Relaxed structures: Pm-3m KMgF3(100) on P63mc BeO(10-10)

3 cells of KMgF3(100) on 4 of BeO(10-10), with [011] along [1-210]; the film is strained by +4.2% and −3.7% in the plane and +0.1% along its normal. The learned potential PET-MAD placed the film on the substrate, for up to three pairs of terminations. DFT then relaxed up to 6 Å on each side of the interface, with the rest of the substrate held and the rest of the film rigid, and the same atoms of each slab alone.

The interface (56 Be, 45 F, 15 K, 15 Mg and 56 O atoms), relaxed in r2SCAN+rVV10:
187
Lattice="-5.3774 0 0 -2.6887 -8.7324 0 0 0 48" pbc="T T F"
O -5.379 -5.989 6.756
O -2.69 -5.989 6.756
O -5.379 -1.623 6.756
O -2.69 -1.623 6.756
Be -5.379 -4.506 6.979
Be -2.69 -4.506 6.979
Be -5.379 -0.14 6.979
Be -2.69 -0.14 6.979
Be -6.723 -6.535 7.39
Be -4.034 -6.535 7.39
Be -4.034 -2.169 7.39
Be -1.345 -2.169 7.39
O -6.724 -8.194 7.456
O -4.035 -8.194 7.456
O -4.035 -3.828 7.456
O -1.346 -3.828 7.456
O -6.723 -6.01 9.048
O -4.034 -6.01 9.048
O -4.034 -1.644 9.048
O -1.345 -1.644 9.048
Be -6.722 -4.381 9.079
Be -4.033 -4.381 9.079
Be -4.033 -0.015 9.079
Be -1.344 -0.015 9.079
O -5.377 -8.195 9.807
O -2.689 -8.195 9.807
Be -5.378 -6.539 9.8
Be -2.689 -6.539 9.8
O -5.377 -3.829 9.807
O -2.689 -3.829 9.807
Be -5.378 -2.173 9.8
Be -2.689 -2.173 9.8
O -5.377 -6.017 11.361
O -2.689 -6.017 11.361
Be -5.377 -4.366 11.361
Be -2.689 -4.366 11.361
O -5.377 -1.65 11.361
O -2.689 -1.65 11.361
Be -2.689 0 11.361
Be 0 0 11.361
O -6.722 -8.2 12.137
O -4.033 -8.2 12.137
Be -6.722 -6.55 12.137
Be -4.033 -6.55 12.137
O -4.033 -3.833 12.137
O -1.344 -3.833 12.137
Be -4.033 -2.183 12.137
Be -1.344 -2.183 12.137
O -6.722 -6.017 13.69
O -4.033 -6.017 13.69
Be -4.033 -4.366 13.69
Be -1.344 -4.366 13.69
O -4.033 -1.65 13.69
O -1.344 -1.65 13.69
Be -4.033 0 13.69
Be -1.344 0 13.69
O -5.377 -8.2 14.466
O -2.689 -8.2 14.466
Be -5.377 -6.55 14.466
Be -2.689 -6.55 14.466
O -5.377 -3.833 14.466
O -2.689 -3.833 14.466
Be -5.377 -2.183 14.466
Be -2.689 -2.183 14.466
O -5.377 -6.017 16.018
O -2.689 -6.017 16.018
Be -5.377 -4.366 16.018
Be -2.689 -4.366 16.018
O -5.377 -1.65 16.018
O -2.689 -1.65 16.018
Be -2.689 0 16.018
Be 0 0 16.018
O -6.722 -8.2 16.794
O -4.033 -8.2 16.794
Be -6.722 -6.55 16.794
Be -4.033 -6.55 16.794
O -4.033 -3.833 16.794
O -1.344 -3.833 16.794
Be -4.033 -2.183 16.794
Be -1.344 -2.183 16.794
Be -6.707 -8.726 18.334
Be -4.046 -8.726 18.334
O -4.03 -1.651 18.343
O -1.346 -1.651 18.344
O -6.718 -6.013 18.357
O -4.037 -6.014 18.358
Be -4.03 -4.367 18.361
Be -1.347 -4.366 18.361
O -5.377 -8.198 19.128
O -2.688 -8.184 19.053
Be -5.377 -6.548 19.144
Be -2.688 -6.529 19.126
O -5.377 -3.835 19.127
O -2.689 -3.837 19.133
Be -5.377 -2.202 19.09
Be -2.688 -2.2 19.115
Be -2.688 -8.72 20.536
O -5.376 -1.642 20.647
O -5.376 -6.019 20.744
O -2.688 -6.021 20.711
Be -5.378 -4.336 20.729
O -2.688 -1.66 20.686
Be -2.689 -0.011 20.729
Be -2.689 -4.364 20.764
Be -1.321 -2.224 21.349
O -6.777 -8.227 21.387
O -3.977 -8.23 21.385
Be -6.735 -6.632 21.432
Be -4.017 -6.635 21.431
Be -4.054 -2.226 21.352
O -4.035 -3.794 21.475
O -1.345 -3.792 21.475
Mg -5.374 -0.026 22.912
F -6.719 -6.376 23.015
F -4.024 -6.382 23.016
F -4.062 -1.613 22.961
F -1.308 -1.608 22.959
Mg -5.368 -5.068 23.502
Mg -2.679 -2.902 23.577
F -4.025 -3.993 24.247
F -1.329 -3.988 24.246
F -2.681 -8.48 24.853
K -5.368 -8.319 25.139
F -5.368 -5.826 25.411
K -2.677 -5.788 25.358
F -2.679 -2.116 25.41
K -5.367 -2.357 25.536
Mg -5.367 -5.481 27.336
F -4.022 -4.004 27.341
F -1.335 -4.005 27.34
Mg -2.678 -2.535 27.348
F -6.724 -6.971 27.384
F -4.01 -6.971 27.383
F -4.035 -1.059 27.419
F -1.323 -1.058 27.419
Mg -2.678 -8.381 27.454
K -5.366 -8.377 29.366
F -2.678 -8.377 29.366
F -5.366 -5.466 29.366
K -2.678 -5.466 29.366
K -5.366 -2.555 29.366
F -2.678 -2.555 29.366
Mg -2.678 -8.377 31.343
F -6.711 -6.921 31.343
F -4.022 -6.921 31.343
Mg -5.366 -5.466 31.343
F -4.022 -4.01 31.343
F -1.333 -4.01 31.343
Mg -2.678 -2.555 31.343
F -4.022 -1.1 31.343
F -1.333 -1.1 31.343
K -5.366 -8.377 33.319
F -2.678 -8.377 33.319
F -5.366 -5.466 33.319
K -2.678 -5.466 33.319
K -5.366 -2.555 33.319
F -2.678 -2.555 33.319
Mg -2.678 -8.377 35.296
F -6.711 -6.921 35.296
F -4.022 -6.921 35.296
Mg -5.366 -5.466 35.296
F -4.022 -4.01 35.296
F -1.333 -4.01 35.296
Mg -2.678 -2.555 35.296
F -4.022 -1.1 35.296
F -1.333 -1.1 35.296
K -5.368 -8.379 37.268
F -2.679 -8.375 37.279
F -5.368 -5.465 37.279
K -2.68 -5.468 37.268
K -5.368 -2.557 37.268
F -2.679 -2.554 37.279
Mg -2.68 -8.375 39.271
F -6.71 -6.921 39.253
F -4.024 -6.92 39.254
Mg -5.368 -5.465 39.271
F -4.022 -4.01 39.253
F -1.335 -4.009 39.254
Mg -2.68 -2.554 39.271
F -4.024 -1.098 39.254
F -1.333 -1.099 39.253
K -5.365 -8.374 41.172
F -2.679 -8.375 41.247
F -5.368 -5.464 41.247
K -2.677 -5.463 41.172
K -5.366 -2.553 41.172
F -2.679 -2.553 41.247

The strained slab of Pm-3m KMgF3(100) alone (45 F, 15 K and 15 Mg atoms), relaxed in r2SCAN+rVV10:
75
Lattice="-5.3774 0 0 -2.6887 -8.7324 0 0 0 32" pbc="T T F"
F -6.712 -6.923 7.061
F -4.021 -6.926 7.058
F -4.024 -4.012 7.061
F -1.333 -4.015 7.058
F -4.021 -1.104 7.058
F -1.335 -1.101 7.061
Mg -2.676 -8.38 7.167
Mg -5.364 -5.469 7.167
Mg -2.676 -2.558 7.167
K -5.364 -8.378 9.049
K -2.675 -5.467 9.049
K -5.364 -2.557 9.049
F -2.676 -8.38 9.105
F -5.365 -5.469 9.105
F -2.676 -2.559 9.105
Mg -2.675 -8.38 11.083
F -6.709 -6.925 11.076
F -4.02 -6.926 11.075
Mg -5.363 -5.47 11.083
F -4.021 -4.014 11.076
F -1.332 -4.015 11.075
Mg -2.675 -2.559 11.083
F -4.02 -1.105 11.075
F -1.332 -1.103 11.076
K -5.364 -8.38 13.061
F -2.675 -8.38 13.061
F -5.364 -5.47 13.061
K -2.675 -5.47 13.061
K -5.364 -2.559 13.061
F -2.675 -2.559 13.061
Mg -2.675 -8.38 15.037
F -6.708 -6.925 15.037
F -4.019 -6.925 15.037
Mg -5.364 -5.47 15.037
F -4.019 -4.014 15.037
F -1.331 -4.014 15.037
Mg -2.675 -2.559 15.037
F -4.019 -1.103 15.037
F -1.331 -1.103 15.037
K -5.364 -8.38 17.014
F -2.675 -8.38 17.014
F -5.364 -5.47 17.014
K -2.675 -5.47 17.014
K -5.364 -2.559 17.014
F -2.675 -2.559 17.014
Mg -2.675 -8.38 18.991
F -6.708 -6.925 18.991
F -4.019 -6.925 18.991
Mg -5.364 -5.47 18.991
F -4.019 -4.014 18.991
F -1.331 -4.014 18.991
Mg -2.675 -2.559 18.991
F -4.019 -1.103 18.991
F -1.331 -1.103 18.991
K -5.366 -8.383 20.963
F -2.677 -8.379 20.974
F -5.365 -5.468 20.974
K -2.677 -5.472 20.963
K -5.366 -2.561 20.963
F -2.676 -2.558 20.974
F -6.708 -6.925 22.948
F -4.021 -6.923 22.949
F -4.019 -4.014 22.948
F -1.332 -4.013 22.949
F -4.021 -1.102 22.949
F -1.33 -1.103 22.948
Mg -2.677 -8.379 22.966
Mg -5.366 -5.468 22.966
Mg -2.677 -2.558 22.966
K -5.363 -8.378 24.867
F -2.677 -8.379 24.942
F -5.365 -5.468 24.942
K -2.674 -5.467 24.867
K -5.363 -2.556 24.867
F -2.677 -2.557 24.942

The interface (56 Be, 45 F, 15 K, 15 Mg and 56 O atoms), relaxed in r2SCAN+rVV10:
187
Lattice="-5.3774 0 0 -2.6887 -8.7324 0 0 0 50.4" pbc="T T F"
O -5.379 -5.989 7.672
O -2.69 -5.989 7.672
O -5.379 -1.623 7.672
O -2.69 -1.623 7.672
Be -5.379 -4.506 7.895
Be -2.69 -4.506 7.895
Be -5.379 -0.14 7.895
Be -2.69 -0.14 7.895
Be -6.723 -6.535 8.306
Be -4.034 -6.535 8.306
Be -4.034 -2.169 8.306
Be -1.345 -2.169 8.306
O -6.724 -8.194 8.372
O -4.035 -8.194 8.372
O -4.035 -3.828 8.372
O -1.346 -3.828 8.372
O -6.723 -6.01 9.964
O -4.034 -6.01 9.964
Be -6.722 -4.381 9.995
Be -4.033 -4.381 9.995
O -4.034 -1.644 9.964
O -1.345 -1.644 9.964
Be -4.033 -0.015 9.995
Be -1.344 -0.015 9.995
O -5.377 -8.195 10.723
O -2.689 -8.195 10.723
Be -5.378 -6.539 10.716
Be -2.689 -6.539 10.716
O -5.377 -3.829 10.723
O -2.689 -3.829 10.723
Be -5.378 -2.173 10.716
Be -2.689 -2.173 10.716
O -5.377 -6.017 12.277
O -2.689 -6.017 12.277
Be -5.377 -4.366 12.277
Be -2.689 -4.366 12.277
O -5.377 -1.65 12.277
O -2.689 -1.65 12.277
Be -2.689 0 12.277
Be 0 0 12.277
O -6.722 -8.2 13.054
O -4.033 -8.2 13.054
Be -6.722 -6.55 13.054
Be -4.033 -6.55 13.054
O -4.033 -3.833 13.054
O -1.344 -3.833 13.054
Be -4.033 -2.183 13.054
Be -1.344 -2.183 13.054
O -6.722 -6.017 14.606
O -4.033 -6.017 14.606
Be -4.033 -4.366 14.606
Be -1.344 -4.366 14.606
O -4.033 -1.65 14.606
O -1.344 -1.65 14.606
Be -4.033 0 14.606
Be -1.344 0 14.606
O -5.377 -8.2 15.382
O -2.689 -8.2 15.382
Be -5.377 -6.55 15.382
Be -2.689 -6.55 15.382
O -5.377 -3.833 15.382
O -2.689 -3.833 15.382
Be -5.377 -2.183 15.382
Be -2.689 -2.183 15.382
O -5.377 -6.017 16.934
O -2.689 -6.017 16.934
Be -5.377 -4.366 16.934
Be -2.689 -4.366 16.934
O -5.377 -1.65 16.934
O -2.689 -1.65 16.934
Be -2.689 0 16.934
Be 0 0 16.934
O -6.722 -8.2 17.711
O -4.033 -8.2 17.711
Be -6.722 -6.55 17.711
Be -4.033 -6.55 17.711
O -4.033 -3.833 17.711
O -1.344 -3.833 17.711
Be -4.033 -2.183 17.711
Be -1.344 -2.183 17.711
Be -6.716 -8.721 19.275
Be -4.037 -8.721 19.276
O -6.717 -6.013 19.269
O -4.036 -6.014 19.27
Be -4.032 -4.354 19.276
Be -1.344 -4.354 19.276
O -4.031 -1.648 19.273
O -1.345 -1.648 19.274
O -5.377 -8.195 20.035
O -2.687 -8.195 20.017
Be -5.378 -6.569 20.007
Be -2.687 -6.56 19.994
O -5.377 -3.83 20.033
O -2.688 -3.824 20.028
Be -5.376 -2.198 20.001
Be -2.689 -2.195 20.011
Be -2.687 -8.712 21.647
O -2.687 -6.009 21.593
O -5.375 -1.646 21.62
Be -5.377 -8.721 21.737
O -5.378 -6.013 21.663
Be -2.687 -4.357 21.684
Be -5.376 -4.349 21.693
O -2.689 -1.651 21.661
Be -6.745 -6.678 22.128
Be -4.011 -6.681 22.109
Be -4.048 -2.324 22.136
Be -1.329 -2.32 22.123
O -6.738 -8.164 22.32
O -4.013 -8.164 22.314
O -4.027 -3.813 22.329
O -1.347 -3.807 22.329
F -2.608 -5.886 24.726
F -5.306 -2.695 24.825
K -8.002 -8.701 24.873
K -5.303 -5.701 24.912
K -2.619 -2.919 24.947
F -2.626 -0.166 24.881
F -3.963 -4.35 26.749
Mg -5.307 -8.73 26.805
F -6.64 -7.246 26.789
F -3.972 -7.245 26.784
Mg -2.615 -5.82 26.753
F -6.647 -4.35 26.751
Mg -5.306 -2.859 26.801
F -3.96 -1.444 26.92
F -1.275 -1.443 26.916
K -7.994 -8.7 28.795
F -5.305 -8.669 28.798
K -5.305 -5.805 28.788
F -2.617 -5.789 28.764
F -5.306 -2.953 28.792
K -2.617 -2.901 28.804
Mg -5.305 -8.713 30.77
F -6.649 -7.258 30.77
F -3.961 -7.258 30.77
Mg -2.616 -5.803 30.77
F -6.649 -4.347 30.77
F -3.961 -4.347 30.77
Mg -5.305 -2.892 30.77
F -3.961 -1.437 30.77
F -1.272 -1.437 30.77
K -7.994 -8.713 32.746
F -5.305 -8.713 32.746
K -5.305 -5.803 32.746
F -2.616 -5.803 32.746
F -5.305 -2.892 32.746
K -2.616 -2.892 32.746
Mg -5.305 -8.713 34.723
F -6.649 -7.258 34.723
F -3.961 -7.258 34.723
Mg -2.616 -5.803 34.723
F -6.649 -4.347 34.723
F -3.961 -4.347 34.723
Mg -5.305 -2.892 34.723
F -3.961 -1.437 34.723
F -1.272 -1.437 34.723
K -7.994 -8.713 36.699
F -5.305 -8.713 36.699
K -5.305 -5.803 36.699
F -2.616 -5.803 36.699
F -5.305 -2.892 36.699
K -2.616 -2.892 36.699
Mg -5.303 -8.713 38.677
F -6.651 -7.26 38.685
F -3.963 -7.258 38.684
Mg -2.614 -5.803 38.677
F -6.651 -4.347 38.684
F -3.962 -4.349 38.685
Mg -5.303 -2.892 38.677
F -3.963 -1.437 38.684
F -1.274 -1.438 38.685
K -7.994 -8.713 40.714
F -5.305 -8.714 40.657
K -5.305 -5.803 40.714
F -2.616 -5.803 40.657
F -5.305 -2.892 40.657
K -2.616 -2.892 40.714
Mg -5.307 -8.713 42.594
Mg -2.618 -5.802 42.594
Mg -5.307 -2.891 42.594
F -6.655 -7.26 42.704
F -3.964 -7.256 42.703
F -6.652 -4.345 42.703
F -3.967 -4.35 42.704
F -3.964 -1.434 42.703
F -1.278 -1.439 42.704

The strained slab of Pm-3m KMgF3(100) alone (45 F, 15 K and 15 Mg atoms), relaxed in r2SCAN+rVV10:
75
Lattice="-5.3774 0 0 -2.6887 -8.7324 0 0 0 32" pbc="T T F"
K -7.983 -8.696 7.131
F -5.297 -8.701 7.056
K -5.296 -5.783 7.132
F -2.607 -5.786 7.056
F -5.296 -2.874 7.057
K -2.607 -2.871 7.131
Mg -5.296 -8.697 9.027
F -6.641 -7.242 9.049
F -3.952 -7.242 9.049
Mg -2.607 -5.786 9.027
F -6.641 -4.33 9.05
Mg -5.296 -2.876 9.027
F -3.953 -4.332 9.05
F -3.95 -1.421 9.052
F -1.262 -1.419 9.05
K -7.985 -8.698 11.032
F -5.296 -8.697 11.023
K -5.295 -5.786 11.034
F -2.607 -5.787 11.022
F -5.296 -2.875 11.023
K -2.607 -2.869 11.034
Mg -5.296 -8.697 13.007
F -6.64 -7.242 13.007
F -3.951 -7.242 13.007
Mg -2.607 -5.786 13.007
F -6.64 -4.331 13.007
F -3.951 -4.331 13.007
Mg -5.296 -2.875 13.007
F -3.951 -1.42 13.007
F -1.263 -1.42 13.007
K -7.984 -8.697 14.984
F -5.296 -8.697 14.984
K -5.296 -5.786 14.984
F -2.607 -5.786 14.984
F -5.296 -2.875 14.984
K -2.607 -2.875 14.984
Mg -5.296 -8.697 16.96
F -6.64 -7.242 16.96
F -3.951 -7.242 16.96
Mg -2.607 -5.786 16.96
F -6.64 -4.331 16.96
F -3.951 -4.331 16.96
Mg -5.296 -2.875 16.96
F -3.951 -1.42 16.96
F -1.263 -1.42 16.96
K -7.984 -8.697 18.937
F -5.296 -8.697 18.937
K -5.296 -5.786 18.937
F -2.607 -5.786 18.937
F -5.296 -2.875 18.937
K -2.607 -2.875 18.937
Mg -5.294 -8.697 20.915
F -6.642 -7.243 20.923
F -3.953 -7.242 20.922
Mg -2.605 -5.786 20.915
F -6.642 -4.331 20.922
F -3.953 -4.332 20.923
Mg -5.294 -2.875 20.915
F -3.953 -1.42 20.922
F -1.264 -1.421 20.923
F -5.295 -8.697 22.895
F -2.607 -5.786 22.895
F -5.295 -2.876 22.895
K -7.984 -8.697 22.952
K -5.296 -5.786 22.952
K -2.607 -2.875 22.952
Mg -5.298 -8.696 24.832
Mg -2.609 -5.785 24.832
Mg -5.298 -2.874 24.832
F -6.646 -7.244 24.942
F -3.954 -7.239 24.941
F -6.643 -4.329 24.941
F -3.957 -4.333 24.942
F -3.954 -1.418 24.941
F -1.268 -1.422 24.942
